Relaxed structures: P-3m1 HfSe2(0001) on C2/c Ta2O5(110)

6 cells of HfSe2(0001) on 2 of Ta2O5(110), with [11-20] along [1-12]; the film is strained by +3.1% and −2.9% in the plane and +0.2% along its normal. The learned potential PET-MAD placed the film on the substrate, for up to three pairs of terminations. DFT then relaxed up to 6 Å on each side of the interface, with the rest of the substrate held and the rest of the film rigid, and the same atoms of each slab alone.

The interface (24 Hf, 80 O, 48 Se and 32 Ta atoms), relaxed in r2SCAN+rVV10:
184
Lattice="3.9259 6.6548 0 -7.0959 6.6548 0 0 0 56" pbc="T T F"
O -4.446 6.513 7.291
O 1.065 6.514 7.291
O -3.42 3.45 7.424
O -5.005 10.105 7.424
Ta -4.952 8.278 7.938
Ta 0.559 8.278 7.938
O -0.37 3.926 8.345
O -1.955 10.581 8.345
O 0.434 1.407 8.444
O -1.151 8.062 8.444
Ta -4.222 5.003 8.534
Ta 1.289 5.003 8.534
O -3.758 8.418 9.301
O 1.752 8.418 9.301
O -2.66 5.627 9.382
O 2.851 5.627 9.382
Ta -0.527 2.69 9.767
Ta -2.112 9.345 9.767
O -5.375 5.959 9.858
O 0.136 5.959 9.858
O 1.294 3.523 10.194
O -0.291 10.177 10.194
O -1.499 3.858 10.927
Ta -1.422 6.007 10.902
O -3.084 10.512 10.927
Ta -3.007 12.662 10.902
O -0.115 1.186 11.005
O -1.7 7.841 11.005
O -4.534 8.22 11.925
O 0.977 8.22 11.925
Ta -3.314 3.437 11.971
O -3.206 5.546 12.024
O 2.304 5.546 12.024
Ta -4.899 10.092 11.971
O -5.976 5.787 12.704
O -0.465 5.787 12.704
O 0.659 3.413 12.964
O -0.926 10.068 12.964
Ta -4.188 6.854 13.189
Ta 1.323 6.854 13.189
O -2.096 3.611 13.473
O -3.681 10.266 13.473
O -2.659 7.561 13.942
O 2.852 7.561 13.942
Ta -0.567 4.319 14.225
Ta -2.152 10.973 14.225
O -5.414 7.76 14.45
O 0.097 7.76 14.45
O -4.29 5.385 14.71
O 1.221 5.385 14.71
O -1.535 5.638 15.358
O -3.12 12.293 15.358
Ta 0.153 1.094 15.483
O -0.207 2.971 15.532
Ta -1.432 7.749 15.483
O -1.792 9.626 15.532
O -2.963 3.305 16.389
Ta -3.323 5.182 16.438
Ta 2.188 5.182 16.438
O -4.548 9.96 16.389
O -3.22 7.293 16.563
O 2.291 7.293 16.563
O -5.976 7.546 17.211
O -0.465 7.546 17.211
O -4.852 5.171 17.471
O 0.659 5.171 17.471
Ta -4.187 8.612 17.696
Ta 1.323 8.612 17.696
O -2.096 5.37 17.98
O -3.681 12.025 17.98
O -1.074 2.665 18.449
O -2.659 9.319 18.449
Ta -6.078 6.077 18.732
Ta -0.568 6.077 18.732
O 1.682 2.863 18.957
O 0.097 9.518 18.957
O -4.29 7.144 19.217
O 1.221 7.144 19.217
O 0.042 0.739 19.883
O -1.546 7.388 19.883
Ta 0.141 2.854 19.956
O -0.222 4.726 20.023
Ta -1.437 9.506 19.961
O -1.804 11.379 20.021
O 2.485 5.075 20.934
O -1.665 2.427 21.02
O -3.043 5.059 20.961
Ta -3.315 6.898 20.987
Ta 2.199 6.914 20.993
O -3.242 9.073 21.006
O 1.054 2.743 21.718
O -0.53 9.373 21.723
O -4.871 6.975 22.019
O 0.64 6.96 22.025
Ta -2.651 3.56 22.208
Ta -4.234 10.214 22.162
O -0.505 0.608 22.512
O -2.098 7.244 22.508
O -1.028 4.451 22.789
O -2.609 11.12 22.758
Ta -0.534 7.862 23.349
Ta -6.03 7.877 23.353
O 1.835 4.817 23.503
O -3.721 4.782 23.553
O -4.376 8.985 23.597
O 1.121 8.963 23.62
Ta 0.194 4.564 24.151
Ta -1.461 11.205 24.167
O 0.26 2.685 24.514
O -1.36 9.314 24.49
O -5.814 6.441 24.612
O -0.322 6.407 24.619
Se -0.834 1.263 26.999
Se -2.529 4.587 26.984
Se 1.147 4.615 26.986
Se -4.208 7.923 26.97
Se -2.246 11.218 26.987
Se -0.544 7.945 27.082
Hf -0.732 3.449 28.54
Hf -6.084 6.825 28.509
Hf -2.401 6.791 28.546
Hf -4.132 10.067 28.535
Hf 1.262 6.814 28.587
Hf -0.437 10.101 28.618
Se 1.111 2.334 30.085
Se -0.6 5.633 30.115
Se 3.099 5.622 30.069
Se -4.289 5.675 30.103
Se -2.33 8.994 30.126
Se 1.386 8.995 30.154
Se -0.734 1.169 33.197
Se -2.445 4.496 33.197
Se 1.229 4.496 33.197
Se -4.156 7.824 33.197
Se -0.482 7.824 33.197
Se -2.193 11.151 33.197
Hf -0.63 3.371 34.753
Hf -6.015 6.699 34.753
Hf -2.341 6.699 34.753
Hf 1.333 6.699 34.753
Hf -4.052 10.026 34.753
Hf -0.378 10.026 34.753
Se 1.181 2.241 36.308
Se -4.204 5.569 36.308
Se -0.531 5.569 36.308
Se 3.143 5.569 36.308
Se -2.241 8.896 36.308
Se 1.433 8.896 36.308
Se -0.734 1.169 39.398
Se -2.445 4.496 39.398
Se 1.229 4.496 39.398
Se -4.156 7.824 39.398
Se -0.482 7.824 39.398
Se -2.193 11.151 39.398
Hf -0.63 3.371 40.955
Hf -6.015 6.699 40.955
Hf -2.341 6.699 40.955
Hf 1.333 6.699 40.955
Hf -4.052 10.026 40.955
Hf -0.378 10.026 40.955
Se 1.181 2.241 42.509
Se -4.204 5.569 42.509
Se -0.531 5.569 42.509
Se 3.143 5.569 42.509
Se -2.241 8.896 42.509
Se 1.433 8.896 42.509
Se -0.69 1.111 45.588
Se -2.4 4.438 45.588
Se 1.273 4.438 45.588
Se -4.111 7.766 45.588
Se -0.438 7.766 45.588
Se -2.149 11.093 45.588
Hf -0.583 3.302 47.138
Hf -5.968 6.629 47.138
Hf -2.294 6.629 47.138
Hf 1.38 6.629 47.138
Hf -4.005 9.957 47.138
Hf -0.331 9.957 47.138
Se 1.237 2.169 48.689
Se -4.147 5.497 48.689
Se -0.474 5.497 48.689
Se 3.2 5.497 48.689
Se -2.185 8.824 48.689
Se 1.489 8.824 48.689

The strained slab of P-3m1 HfSe2(0001) alone (24 Hf and 48 Se atoms), relaxed in r2SCAN+rVV10:
72
Lattice="3.9259 6.6548 0 -7.0959 6.6548 0 0 0 35.84" pbc="T T F"
Se -0.823 1.188 7.072
Se -2.535 4.516 7.071
Se 1.139 4.515 7.072
Se -4.245 7.842 7.072
Se -0.572 7.842 7.071
Se -2.283 11.17 7.071
Hf -0.718 3.382 8.628
Hf -6.104 6.709 8.628
Hf -2.43 6.709 8.628
Hf 1.244 6.708 8.627
Hf -4.14 10.036 8.628
Hf -0.466 10.036 8.627
Se 1.096 2.252 10.184
Se -4.289 5.579 10.183
Se -0.615 5.579 10.184
Se 3.059 5.579 10.183
Se -2.326 8.907 10.184
Se 1.347 8.906 10.183
Se -0.743 1.127 13.274
Se -2.454 4.454 13.274
Se 1.22 4.454 13.274
Se -4.165 7.781 13.274
Se -0.491 7.781 13.274
Se -2.202 11.109 13.274
Hf -0.639 3.329 14.831
Hf -6.024 6.656 14.831
Hf -2.35 6.656 14.831
Hf 1.323 6.656 14.831
Hf -4.061 9.984 14.831
Hf -0.387 9.984 14.831
Se 1.171 2.199 16.385
Se -4.214 5.527 16.385
Se -0.54 5.527 16.385
Se 3.134 5.527 16.385
Se -2.251 8.854 16.385
Se 1.423 8.854 16.385
Se -0.743 1.127 19.476
Se -2.454 4.454 19.476
Se 1.22 4.454 19.476
Se -4.165 7.781 19.476
Se -0.491 7.781 19.476
Se -2.202 11.109 19.476
Hf -0.639 3.329 21.032
Hf -6.024 6.656 21.032
Hf -2.35 6.656 21.032
Hf 1.323 6.656 21.032
Hf -4.061 9.984 21.032
Hf -0.387 9.984 21.032
Se 1.171 2.199 22.587
Se -4.214 5.527 22.587
Se -0.54 5.527 22.587
Se 3.134 5.527 22.587
Se -2.251 8.854 22.587
Se 1.423 8.854 22.587
Se -0.699 1.069 25.665
Se -2.41 4.396 25.665
Se 1.264 4.396 25.665
Se -4.121 7.724 25.665
Se -0.447 7.723 25.665
Se -2.158 11.051 25.665
Hf -0.592 3.26 27.215
Hf -5.977 6.587 27.215
Hf -2.303 6.587 27.215
Hf 1.371 6.587 27.215
Hf -4.014 9.915 27.215
Hf -0.34 9.915 27.215
Se 1.228 2.127 28.766
Se -4.157 5.454 28.766
Se -0.483 5.454 28.766
Se 3.191 5.454 28.766
Se -2.194 8.782 28.766
Se 1.48 8.782 28.766
